Relaxed surfaces of Y3VO6 (R-3)

Miller indices refer to the conventional cell with roughly a = 9.5 Å, c = 10.9 Å. A slab's termination, or an adsorbate's site, needn't be the most stable one. Unless it was free, the lattice is the bulk crystal's, which may come from another functional.

A (21-31) slab with O added as an adsorbate (O73V12Y36, net moment 22 μB), relaxed in r2SCAN+U with the first 39 atoms held:
121
Lattice="12.9719 0 0 -0.8987 14.2042 0 0 0 24.1556" pbc="T T F"
V 11.684 13.885 6.513
O -0.531 12.286 6.897
O 9.977 13.556 6.903
O 3.393 13.917 6.989
O 9.409 10.036 7.111
O 3.047 10.378 7.079
O 6.458 12.422 7.116
O 0.545 1.055 7.206
O 4.879 4.535 7.38
O 11.396 4.643 7.413
O 8.774 6.103 7.388
O 2.407 6.22 7.421
Y 6.545 5.931 7.636
Y 0.14 6.036 7.614
O 5.572 7.94 7.552
O 11.926 7.869 7.555
Y 3.361 8.279 7.741
Y 7.359 10.574 7.749
Y 1.026 10.818 7.799
Y 4.292 12.186 7.782
Y 9.734 8.029 7.872
Y 7.896 13.969 7.883
Y 2.676 0.379 7.995
V 3.073 4.441 8.005
V 9.539 4.353 7.982
Y 12.279 2.743 8.135
Y 10.541 11.625 8.105
O 10.053 2.418 8.207
Y 5.778 2.571 8.23
O 6.995 0.821 8.356
O 3.492 2.414 8.374
O 7.486 4.026 8.53
O 1.03 4.116 8.51
O 1.436 8.851 8.832
O 1.829 12.374 8.948
O 5.516 10.409 8.986
O 12.097 10.359 9.041
O 8.482 12.023 8.963
O 7.854 8.75 9.082
V -0.529 8.445 9.352
V 5.96 8.411 9.427
O 6.276 6.387 9.743
O -0.174 6.486 9.732
O 4.028 8.06 9.857
O 9.818 4.538 9.964
O 3.31 4.567 9.994
O 10.475 8.125 9.965
O 9.056 0.223 10.141
O 10.881 12.767 10.105
O 4.271 12.874 10.053
O 12.19 2.043 10.208
O 2.473 0.441 10.255
O 5.603 2.18 10.401
Y 6.737 0.183 10.466
Y 9.887 2.27 10.476
Y 0.306 0.061 10.673
Y 3.393 2.4 10.702
Y 7.663 4.902 10.656
Y 1.17 4.96 10.66
V 2.344 12.665 10.833
V 8.827 12.654 10.833
Y 4.43 6.148 11.017
Y 10.893 6.179 11.021
Y 2.184 8.707 10.977
Y 5.261 11.039 11.003
Y 8.681 8.822 11.179
Y 11.82 10.928 11.208
O -0.024 8.927 11.277
O 6.355 9.012 11.405
O 3.075 10.683 11.398
O 9.503 10.88 11.53
O 0.402 12.455 11.641
O 6.773 12.539 11.556
O 8.082 2.955 11.714
O 2.28 6.542 11.68
O 8.742 6.55 11.699
O 1.556 3.065 11.829
O 12.284 4.657 11.93
O 5.757 4.615 11.955
V 12.586 2.686 12.234
V 6.105 2.656 12.333
O 6.443 0.734 12.645
O 10.699 2.36 12.606
O 0.043 0.764 12.67
O 2.871 12.954 12.727
O 9.168 13.282 12.715
O 4.14 2.258 12.853
O 11.073 7.061 13.129
O 4.562 7.012 13.165
O 2.086 8.702 13.303
O 11.557 10.277 13.318
Y -0.204 8.515 13.438
O 8.513 8.695 13.436
Y 6.296 8.386 13.511
Y 7.109 13.671 13.542
Y 2.888 10.754 13.649
V 2.514 6.671 13.667
V 9.022 6.747 13.679
Y 8.81 3.068 13.811
Y 9.757 11.316 13.774
Y 4.528 0.317 13.888
Y 11.18 0.541 13.939
Y 0.379 13.139 13.904
Y 2.19 2.86 13.955
O 6.62 3.238 14.127
Y 5.449 5.086 14.068
Y 12.012 5.143 14.061
O 5.127 10.248 14.149
O 0.004 3.179 14.201
O 7.167 6.48 14.243
O 3.185 4.903 14.252
O 9.772 4.997 14.267
O 0.701 6.559 14.27
O 11.188 12.89 14.537
O 2.51 0.744 14.585
O 9.127 1.047 14.556
O 1.292 11.434 14.691
O 7.591 11.672 14.666
O 5.212 13.005 14.81
V 5.936 11.456 15.21
O 5.819 11.037 16.745

A (21-31) slab with O added as an adsorbate (O73V12Y36, net moment 22 μB), relaxed in r2SCAN+U with the first 39 atoms held:
121
Lattice="12.9719 0 0 -0.8987 14.2042 0 0 0 24.1556" pbc="T T F"
V 11.684 13.885 6.513
O -0.531 12.286 6.897
O 9.977 13.556 6.903
O 3.393 13.917 6.989
O 9.409 10.036 7.111
O 3.047 10.378 7.079
O 6.458 12.422 7.116
O 0.545 1.055 7.206
O 4.879 4.535 7.38
O 11.396 4.643 7.413
O 8.774 6.103 7.388
O 2.407 6.22 7.421
Y 6.545 5.931 7.636
Y 0.14 6.036 7.614
O 5.572 7.94 7.552
O 11.926 7.869 7.555
Y 3.361 8.279 7.741
Y 7.359 10.574 7.749
Y 1.026 10.818 7.799
Y 4.292 12.186 7.782
Y 9.734 8.029 7.872
Y 7.896 13.969 7.883
Y 2.676 0.379 7.995
V 3.073 4.441 8.005
V 9.539 4.353 7.982
Y 12.279 2.743 8.135
Y 10.541 11.625 8.105
O 10.053 2.418 8.207
Y 5.778 2.571 8.23
O 6.995 0.821 8.356
O 3.492 2.414 8.374
O 7.486 4.026 8.53
O 1.03 4.116 8.51
O 1.436 8.851 8.832
O 1.829 12.374 8.948
O 5.516 10.409 8.986
O 12.097 10.359 9.041
O 8.482 12.023 8.963
O 7.854 8.75 9.082
V -0.533 8.455 9.346
V 5.961 8.419 9.438
O 6.282 6.377 9.748
O -0.163 6.491 9.725
O 4.026 8.065 9.865
O 9.793 4.534 9.969
O 3.327 4.582 9.992
O 10.455 8.116 9.964
O 9.075 0.234 10.122
O 10.885 12.764 10.1
O 4.271 12.888 10.07
O 2.452 0.465 10.243
O 12.18 2.056 10.214
O 5.613 2.197 10.405
Y 6.741 0.177 10.474
Y 9.891 2.264 10.481
Y 7.613 4.842 10.635
Y 0.302 0.065 10.681
Y 3.4 2.403 10.706
Y 1.196 4.972 10.652
V 2.345 12.685 10.812
V 8.829 12.67 10.832
Y 4.433 6.173 11.03
Y 10.92 6.165 10.967
Y 2.172 8.722 10.964
Y 5.27 11.034 11.087
Y 8.669 8.847 11.164
Y 11.822 10.943 11.209
O -0.047 8.925 11.263
O 2.988 10.722 11.314
O 6.42 8.954 11.405
O 6.806 12.576 11.531
O 9.49 10.88 11.56
O 8.067 2.931 11.731
O 8.739 6.485 11.72
O 2.286 6.552 11.687
O 0.376 12.475 11.653
O 1.564 3.083 11.824
O 12.305 4.683 11.915
O 5.722 4.601 11.957
V 12.594 2.714 12.225
V 6.081 2.63 12.349
O 10.695 2.455 12.627
O 6.428 0.72 12.666
O 0.046 0.816 12.67
O 2.827 13.005 12.701
O 9.218 13.364 12.693
O 4.142 2.242 12.867
O 11.05 7.039 13.054
O 4.528 7.032 13.22
O 2.045 8.723 13.294
O 11.588 10.313 13.335
Y -0.234 8.512 13.412
O 5.121 10.51 13.365
O 8.594 8.484 13.492
V 8.944 6.708 13.551
Y 6.216 8.431 13.616
Y 2.855 10.813 13.557
Y 7.11 13.65 13.564
V 2.496 6.692 13.672
Y 8.772 3.082 13.815
Y 9.828 11.46 13.806
Y 4.56 0.256 13.935
Y 0.409 13.193 13.924
Y 11.188 0.626 13.952
Y 2.191 2.848 13.953
Y 12.008 5.168 14.032
O 6.605 3.237 14.144
Y 5.399 5.059 14.056
O 7.164 6.403 14.109
O -0.01 3.204 14.2
O 3.148 4.908 14.244
O 9.68 5.138 14.268
O 0.665 6.566 14.267
O 7.703 11.683 14.531
O 2.535 0.77 14.622
O 9.118 1.092 14.559
O 11.21 12.994 14.586
O 1.373 11.56 14.748
O 5.219 12.858 14.787
V 5.997 11.184 14.887
O 6.005 9.629 15.587

A (21-31) slab with O2H added as an adsorbate (HO74V12Y36, net moment 23 μB), relaxed in r2SCAN+U with the first 39 atoms held:
123
Lattice="12.9719 0 0 -0.8987 14.2042 0 0 0 24.1556" pbc="T T F"
V 11.684 13.885 6.513
O -0.531 12.286 6.897
O 9.977 13.556 6.903
O 3.393 13.917 6.989
O 9.409 10.036 7.111
O 3.047 10.378 7.079
O 6.458 12.422 7.116
O 0.545 1.055 7.206
O 4.879 4.535 7.38
O 11.396 4.643 7.413
O 8.774 6.103 7.388
O 2.407 6.22 7.421
Y 6.545 5.931 7.636
Y 0.14 6.036 7.614
O 5.572 7.94 7.552
O 11.926 7.869 7.555
Y 3.361 8.279 7.741
Y 7.359 10.574 7.749
Y 1.026 10.818 7.799
Y 4.292 12.186 7.782
Y 9.734 8.029 7.872
Y 7.896 13.969 7.883
Y 2.676 0.379 7.995
V 3.073 4.441 8.005
V 9.539 4.353 7.982
Y 12.279 2.743 8.135
Y 10.541 11.625 8.105
O 10.053 2.418 8.207
Y 5.778 2.571 8.23
O 6.995 0.821 8.356
O 3.492 2.414 8.374
O 7.486 4.026 8.53
O 1.03 4.116 8.51
O 1.436 8.851 8.832
O 1.829 12.374 8.948
O 5.516 10.409 8.986
O 12.097 10.359 9.041
O 8.482 12.023 8.963
O 7.854 8.75 9.082
V -0.533 8.456 9.345
V 5.959 8.422 9.431
O 6.283 6.382 9.746
O -0.164 6.492 9.724
O 4.025 8.065 9.864
O 9.797 4.536 9.967
O 3.323 4.577 9.99
O 10.455 8.117 9.964
O 9.073 0.23 10.125
O 10.886 12.763 10.1
O 4.272 12.875 10.075
O 2.455 0.462 10.244
O 12.183 2.055 10.213
O 5.613 2.193 10.399
Y 6.741 0.166 10.469
Y 9.892 2.261 10.481
Y 7.618 4.845 10.63
Y 1.193 4.968 10.65
Y 0.305 0.062 10.684
Y 3.4 2.4 10.707
V 2.347 12.68 10.816
V 8.831 12.667 10.836
Y 4.428 6.166 11.015
Y 10.922 6.165 10.966
Y 2.17 8.719 10.965
Y 5.266 11.023 11.112
Y 8.678 8.852 11.161
Y 11.822 10.944 11.213
O -0.05 8.924 11.264
O 2.996 10.713 11.32
O 6.417 8.967 11.397
O 6.804 12.563 11.542
O 9.491 10.88 11.563
O 8.077 2.941 11.724
O 2.281 6.549 11.683
O 8.741 6.487 11.718
O 0.378 12.472 11.657
O 1.564 3.085 11.824
O 5.725 4.6 11.943
O 12.307 4.685 11.916
V 12.597 2.713 12.223
V 6.09 2.634 12.334
O 6.441 0.735 12.64
O 10.699 2.459 12.623
O 0.054 0.819 12.669
O 2.824 12.999 12.703
O 9.23 13.368 12.692
O 4.145 2.26 12.863
O 11.045 7.038 13.054
O 4.528 7.016 13.193
O 2.036 8.713 13.294
O 11.59 10.316 13.342
Y -0.242 8.509 13.412
O 8.58 8.484 13.486
O 5.089 10.426 13.49
V 8.942 6.705 13.55
Y 6.21 8.411 13.556
Y 2.857 10.801 13.564
Y 7.117 13.669 13.565
V 2.489 6.69 13.668
Y 8.775 3.087 13.81
Y 9.831 11.475 13.819
Y 4.577 0.265 13.922
Y 0.429 13.191 13.932
Y 11.201 0.633 13.956
Y 2.193 2.845 13.952
Y 5.393 5.047 14.042
Y 12.008 5.164 14.032
O 6.607 3.234 14.135
O 7.162 6.392 14.096
O -0.012 3.201 14.203
O 3.146 4.912 14.257
O 9.68 5.144 14.274
O 0.662 6.563 14.273
O 2.542 0.774 14.621
O 9.134 1.109 14.56
O 7.731 11.71 14.597
O 11.223 13.002 14.592
O 1.395 11.569 14.78
O 5.246 12.986 14.765
V 6.003 11.293 14.988
O 5.878 9.47 15.661
O 6.685 9.147 16.847
H 5.988 8.881 17.461

A (21-31) slab with O2H added as an adsorbate (HO74V12Y36, net moment 23 μB), relaxed in r2SCAN+U with the first 39 atoms held:
123
Lattice="12.9719 0 0 -0.8987 14.2042 0 0 0 24.1556" pbc="T T F"
V 11.684 13.885 6.513
O -0.531 12.286 6.897
O 9.977 13.556 6.903
O 3.393 13.917 6.989
O 9.409 10.036 7.111
O 3.047 10.378 7.079
O 6.458 12.422 7.116
O 0.545 1.055 7.206
O 4.879 4.535 7.38
O 11.396 4.643 7.413
O 8.774 6.103 7.388
O 2.407 6.22 7.421
Y 6.545 5.931 7.636
Y 0.14 6.036 7.614
O 5.572 7.94 7.552
O 11.926 7.869 7.555
Y 3.361 8.279 7.741
Y 7.359 10.574 7.749
Y 1.026 10.818 7.799
Y 4.292 12.186 7.782
Y 9.734 8.029 7.872
Y 7.896 13.969 7.883
Y 2.676 0.379 7.995
V 3.073 4.441 8.005
V 9.539 4.353 7.982
Y 12.279 2.743 8.135
Y 10.541 11.625 8.105
O 10.053 2.418 8.207
Y 5.778 2.571 8.23
O 6.995 0.821 8.356
O 3.492 2.414 8.374
O 7.486 4.026 8.53
O 1.03 4.116 8.51
O 1.436 8.851 8.832
O 1.829 12.374 8.948
O 5.516 10.409 8.986
O 12.097 10.359 9.041
O 8.482 12.023 8.963
O 7.854 8.75 9.082
V -0.534 8.444 9.347
V 5.962 8.418 9.432
O 6.273 6.381 9.742
O -0.172 6.486 9.731
O 4.021 8.057 9.858
O 9.814 4.534 9.965
O 3.314 4.575 9.996
O 10.471 8.12 9.962
O 9.063 0.225 10.14
O 10.891 12.77 10.101
O 4.275 12.877 10.058
O 2.464 0.456 10.248
O 12.188 2.046 10.212
O 5.603 2.178 10.408
Y 6.731 0.178 10.465
Y 9.885 2.272 10.474
Y 0.309 0.066 10.679
Y 3.394 2.407 10.699
Y 7.656 4.902 10.654
Y 1.174 4.966 10.657
V 2.351 12.678 10.811
V 8.833 12.659 10.825
Y 4.434 6.163 11.024
Y 10.888 6.177 11.011
Y 2.174 8.703 10.96
Y 5.261 11.026 11.068
Y 8.668 8.818 11.182
Y 11.839 10.935 11.2
O -0.038 8.918 11.267
O 3.006 10.707 11.322
O 6.369 8.975 11.394
O 9.527 10.884 11.541
O 6.793 12.56 11.551
O 8.076 2.953 11.721
O 2.28 6.543 11.691
O 8.743 6.544 11.697
O 0.402 12.466 11.665
O 1.557 3.073 11.83
O 12.287 4.661 11.928
O 5.752 4.616 11.961
V 12.585 2.694 12.231
V 6.1 2.657 12.341
O 10.695 2.372 12.608
O 6.443 0.728 12.669
O 0.045 0.778 12.676
O 2.883 12.994 12.692
O 9.186 13.306 12.714
O 4.14 2.26 12.858
O 11.067 7.052 13.119
O 4.55 7.031 13.188
O 2.058 8.721 13.298
O 11.616 10.307 13.336
Y -0.22 8.487 13.416
O 8.511 8.695 13.442
O 5.132 10.523 13.52
Y 7.136 13.701 13.52
Y 6.28 8.423 13.562
Y 2.837 10.795 13.557
V 2.514 6.681 13.675
V 9.002 6.75 13.675
Y 8.807 3.083 13.811
Y 9.8 11.331 13.76
Y 4.513 0.318 13.898
Y 11.191 0.569 13.948
Y 0.377 13.172 13.925
Y 2.187 2.878 13.952
O 6.617 3.242 14.137
Y 5.448 5.097 14.067
Y 12.004 5.143 14.058
O -0.005 3.176 14.206
O 7.161 6.478 14.233
O 3.181 4.915 14.266
O 9.769 5.001 14.282
O 0.697 6.557 14.282
O 2.507 0.776 14.599
O 9.13 1.057 14.569
O 7.617 11.656 14.614
O 11.185 12.915 14.565
O 1.406 11.58 14.776
V 5.943 11.383 14.929
O 5.18 12.941 14.901
O 5.7 9.636 15.693
O 6.396 9.559 16.971
H 5.654 9.388 17.566

A (21-31) slab with O2H added as an adsorbate (HO74V12Y36, net moment 23 μB), relaxed in r2SCAN+U with the first 39 atoms held:
123
Lattice="12.9719 0 0 -0.8987 14.2042 0 0 0 24.1556" pbc="T T F"
V 11.684 13.885 6.513
O -0.531 12.286 6.897
O 9.977 13.556 6.903
O 3.393 13.917 6.989
O 9.409 10.036 7.111
O 3.047 10.378 7.079
O 6.458 12.422 7.116
O 0.545 1.055 7.206
O 4.879 4.535 7.38
O 11.396 4.643 7.413
O 8.774 6.103 7.388
O 2.407 6.22 7.421
Y 6.545 5.931 7.636
Y 0.14 6.036 7.614
O 5.572 7.94 7.552
O 11.926 7.869 7.555
Y 3.361 8.279 7.741
Y 7.359 10.574 7.749
Y 1.026 10.818 7.799
Y 4.292 12.186 7.782
Y 9.734 8.029 7.872
Y 7.896 13.969 7.883
Y 2.676 0.379 7.995
V 3.073 4.441 8.005
V 9.539 4.353 7.982
Y 12.279 2.743 8.135
Y 10.541 11.625 8.105
O 10.053 2.418 8.207
Y 5.778 2.571 8.23
O 6.995 0.821 8.356
O 3.492 2.414 8.374
O 7.486 4.026 8.53
O 1.03 4.116 8.51
O 1.436 8.851 8.832
O 1.829 12.374 8.948
O 5.516 10.409 8.986
O 12.097 10.359 9.041
O 8.482 12.023 8.963
O 7.854 8.75 9.082
V -0.531 8.457 9.345
V 5.959 8.422 9.43
O 6.281 6.383 9.747
O -0.16 6.492 9.724
O 4.026 8.066 9.866
O 9.797 4.534 9.966
O 3.324 4.58 9.991
O 10.458 8.117 9.962
O 9.072 0.228 10.127
O 10.886 12.761 10.103
O 4.274 12.875 10.068
O 2.454 0.462 10.243
O 12.182 2.05 10.213
O 5.612 2.195 10.398
Y 6.741 0.166 10.471
Y 9.892 2.26 10.482
Y 7.618 4.845 10.632
Y 0.305 0.06 10.69
Y 3.4 2.4 10.707
Y 1.195 4.968 10.652
V 2.347 12.686 10.808
V 8.829 12.663 10.837
Y 4.429 6.167 11.022
Y 10.925 6.161 10.963
Y 2.171 8.718 10.967
Y 5.262 11.019 11.107
Y 8.683 8.851 11.156
Y 11.822 10.944 11.218
O -0.047 8.924 11.265
O 2.993 10.718 11.301
O 6.422 8.98 11.393
O 6.796 12.553 11.539
O 9.492 10.875 11.561
O 8.076 2.942 11.724
O 8.745 6.491 11.711
O 2.283 6.551 11.689
O 0.379 12.47 11.667
O 1.563 3.082 11.823
O 5.724 4.603 11.946
O 12.306 4.681 11.913
V 12.595 2.708 12.226
V 6.09 2.634 12.334
O 6.443 0.737 12.638
O 10.697 2.451 12.625
O 0.047 0.814 12.675
O 2.833 13.011 12.685
O 9.222 13.351 12.693
O 4.144 2.261 12.861
O 11.05 7.034 13.05
O 4.533 7.028 13.208
O 2.038 8.723 13.306
O 11.589 10.31 13.345
Y -0.241 8.506 13.412
V 8.948 6.701 13.543
Y 6.223 8.422 13.549
O 8.59 8.482 13.485
O 5.045 10.377 13.539
Y 2.845 10.83 13.538
Y 7.103 13.642 13.572
V 2.489 6.684 13.673
Y 8.772 3.077 13.812
Y 9.813 11.459 13.822
Y 4.577 0.268 13.92
Y 0.414 13.197 13.949
Y 11.185 0.617 13.953
Y 2.195 2.846 13.952
Y 5.403 5.052 14.047
Y 12.008 5.16 14.031
O 6.604 3.234 14.137
O 7.172 6.386 14.084
O -0.008 3.203 14.201
O 3.148 4.914 14.254
O 9.684 5.134 14.266
O 0.664 6.561 14.275
O 2.538 0.776 14.619
O 9.122 1.094 14.557
O 7.707 11.68 14.588
O 11.21 12.992 14.596
O 5.236 12.972 14.734
O 1.414 11.595 14.798
V 5.965 11.273 15.038
O 6.24 9.305 15.759
H 4.314 9.346 16.022
O 5.038 9.898 16.359

A (21-31) slab with O2H added as an adsorbate (HO74V12Y36, net moment 21 μB), relaxed in r2SCAN+U with the first 39 atoms held:
123
Lattice="12.9719 0 0 -0.8987 14.2042 0 0 0 24.1556" pbc="T T F"
V 11.684 13.885 6.513
O -0.531 12.286 6.897
O 9.977 13.556 6.903
O 3.393 13.917 6.989
O 9.409 10.036 7.111
O 3.047 10.378 7.079
O 6.458 12.422 7.116
O 0.545 1.055 7.206
O 4.879 4.535 7.38
O 11.396 4.643 7.413
O 8.774 6.103 7.388
O 2.407 6.22 7.421
Y 6.545 5.931 7.636
Y 0.14 6.036 7.614
O 5.572 7.94 7.552
O 11.926 7.869 7.555
Y 3.361 8.279 7.741
Y 7.359 10.574 7.749
Y 1.026 10.818 7.799
Y 4.292 12.186 7.782
Y 9.734 8.029 7.872
Y 7.896 13.969 7.883
Y 2.676 0.379 7.995
V 3.073 4.441 8.005
V 9.539 4.353 7.982
Y 12.279 2.743 8.135
Y 10.541 11.625 8.105
O 10.053 2.418 8.207
Y 5.778 2.571 8.23
O 6.995 0.821 8.356
O 3.492 2.414 8.374
O 7.486 4.026 8.53
O 1.03 4.116 8.51
O 1.436 8.851 8.832
O 1.829 12.374 8.948
O 5.516 10.409 8.986
O 12.097 10.359 9.041
O 8.482 12.023 8.963
O 7.854 8.75 9.082
V -0.528 8.457 9.347
V 5.958 8.424 9.434
O 6.284 6.388 9.749
O -0.155 6.494 9.724
O 4.027 8.07 9.867
O 9.802 4.532 9.962
O 3.324 4.577 9.989
O 10.463 8.123 9.961
O 9.068 0.226 10.13
O 10.873 12.755 10.103
O 4.266 12.868 10.082
O 2.455 0.453 10.246
O 12.181 2.045 10.207
O 5.608 2.187 10.391
Y 6.736 0.163 10.46
Y 9.89 2.261 10.478
Y 7.623 4.849 10.63
Y 0.298 0.053 10.674
Y 3.395 2.399 10.701
Y 1.195 4.966 10.652
V 2.337 12.669 10.824
V 8.825 12.657 10.835
Y 4.429 6.165 11.021
Y 10.933 6.162 10.962
Y 2.173 8.721 10.976
Y 5.267 11.018 11.102
Y 8.68 8.844 11.154
Y 11.8 10.933 11.218
O -0.043 8.932 11.272
O 6.416 9.001 11.405
O 3.026 10.705 11.364
O 6.799 12.549 11.535
O 9.469 10.875 11.567
O 0.365 12.458 11.636
O 8.078 2.946 11.72
O 2.284 6.55 11.681
O 8.758 6.483 11.696
O 1.56 3.074 11.819
O 5.722 4.593 11.937
O 12.306 4.67 11.909
V 12.593 2.7 12.219
V 6.092 2.637 12.322
O 6.44 0.741 12.619
O 10.697 2.437 12.617
O 0.041 0.798 12.662
O 2.779 12.987 12.72
O 9.211 13.331 12.705
O 4.138 2.252 12.849
O 11.071 7.029 13.046
O 4.532 7.003 13.202
O 2.052 8.706 13.298
O 11.537 10.293 13.338
Y -0.228 8.523 13.429
V 8.976 6.697 13.528
O 8.637 8.461 13.457
Y 7.109 13.661 13.54
Y 6.253 8.381 13.579
Y 2.862 10.786 13.615
V 2.499 6.683 13.669
O 5.096 10.411 13.687
Y 8.776 3.086 13.808
Y 9.801 11.447 13.84
Y 4.556 0.28 13.882
Y 0.413 13.171 13.91
Y 11.188 0.612 13.951
Y 2.187 2.84 13.951
Y 5.398 5.04 14.043
Y 12.021 5.161 14.029
O 6.602 3.22 14.127
O 7.191 6.356 14.059
O -0.011 3.189 14.195
O 3.146 4.896 14.245
O 9.708 5.126 14.26
O 0.671 6.567 14.272
O 9.122 1.099 14.544
O 2.536 0.759 14.608
O 5.238 12.898 14.55
O 11.2 12.97 14.576
O 1.286 11.478 14.717
O 7.66 11.772 14.723
V 5.968 11.327 15.119
O 6.529 9.347 15.503
H 6.683 9.272 16.444
O 5.513 11.37 16.651

A (21-31) slab with O2H added as an adsorbate (HO74V12Y36, net moment 23 μB), relaxed in r2SCAN+U with the first 39 atoms held:
123
Lattice="12.9719 0 0 -0.8987 14.2042 0 0 0 24.1556" pbc="T T F"
V 11.684 13.885 6.513
O -0.531 12.286 6.897
O 9.977 13.556 6.903
O 3.393 13.917 6.989
O 9.409 10.036 7.111
O 3.047 10.378 7.079
O 6.458 12.422 7.116
O 0.545 1.055 7.206
O 4.879 4.535 7.38
O 11.396 4.643 7.413
O 8.774 6.103 7.388
O 2.407 6.22 7.421
Y 6.545 5.931 7.636
Y 0.14 6.036 7.614
O 5.572 7.94 7.552
O 11.926 7.869 7.555
Y 3.361 8.279 7.741
Y 7.359 10.574 7.749
Y 1.026 10.818 7.799
Y 4.292 12.186 7.782
Y 9.734 8.029 7.872
Y 7.896 13.969 7.883
Y 2.676 0.379 7.995
V 3.073 4.441 8.005
V 9.539 4.353 7.982
Y 12.279 2.743 8.135
Y 10.541 11.625 8.105
O 10.053 2.418 8.207
Y 5.778 2.571 8.23
O 6.995 0.821 8.356
O 3.492 2.414 8.374
O 7.486 4.026 8.53
O 1.03 4.116 8.51
O 1.436 8.851 8.832
O 1.829 12.374 8.948
O 5.516 10.409 8.986
O 12.097 10.359 9.041
O 8.482 12.023 8.963
O 7.854 8.75 9.082
V -0.533 8.456 9.345
V 5.959 8.422 9.431
O 6.283 6.382 9.746
O -0.164 6.492 9.724
O 4.025 8.066 9.864
O 9.797 4.536 9.966
O 3.322 4.577 9.99
O 10.455 8.118 9.964
O 9.073 0.231 10.125
O 10.886 12.762 10.1
O 4.272 12.875 10.075
O 2.455 0.462 10.245
O 12.183 2.055 10.213
O 5.612 2.193 10.398
Y 6.74 0.166 10.469
Y 9.892 2.262 10.48
Y 7.619 4.846 10.63
Y 1.193 4.968 10.649
Y 0.305 0.062 10.684
Y 3.4 2.4 10.707
V 2.347 12.68 10.816
V 8.831 12.668 10.836
Y 4.428 6.165 11.015
Y 10.922 6.165 10.966
Y 2.17 8.719 10.965
Y 5.267 11.023 11.112
Y 8.678 8.852 11.16
Y 11.822 10.944 11.213
O -0.05 8.924 11.264
O 2.996 10.714 11.32
O 6.418 8.966 11.398
O 6.804 12.563 11.542
O 9.491 10.88 11.564
O 8.076 2.942 11.724
O 2.281 6.549 11.682
O 8.741 6.49 11.717
O 0.378 12.471 11.657
O 1.564 3.086 11.823
O 5.725 4.599 11.942
O 12.306 4.685 11.915
V 12.597 2.713 12.222
V 6.09 2.634 12.333
O 6.442 0.736 12.639
O 10.699 2.459 12.622
O 0.054 0.82 12.669
O 2.824 12.999 12.702
O 9.231 13.369 12.692
O 4.145 2.261 12.862
O 11.044 7.039 13.054
O 4.527 7.016 13.192
O 2.036 8.713 13.295
O 11.59 10.316 13.342
Y -0.242 8.51 13.412
V 8.942 6.707 13.549
O 8.58 8.482 13.489
O 5.089 10.426 13.488
Y 6.209 8.408 13.556
Y 2.858 10.801 13.564
Y 7.118 13.671 13.564
V 2.488 6.689 13.667
Y 8.775 3.089 13.81
Y 9.832 11.478 13.819
Y 4.578 0.266 13.921
Y 0.429 13.191 13.932
Y 11.202 0.635 13.956
Y 2.193 2.845 13.952
Y 5.394 5.047 14.041
Y 12.006 5.163 14.031
O 6.607 3.234 14.135
O 7.161 6.392 14.097
O -0.013 3.2 14.202
O 3.145 4.912 14.255
O 9.681 5.142 14.273
O 0.662 6.563 14.272
O 2.543 0.774 14.621
O 9.135 1.11 14.561
O 7.731 11.712 14.595
O 11.224 13.004 14.592
O 1.396 11.569 14.78
O 5.247 12.986 14.764
V 6.004 11.293 14.984
O 5.877 9.473 15.66
O 6.669 9.16 16.859
H 5.96 8.97 17.487
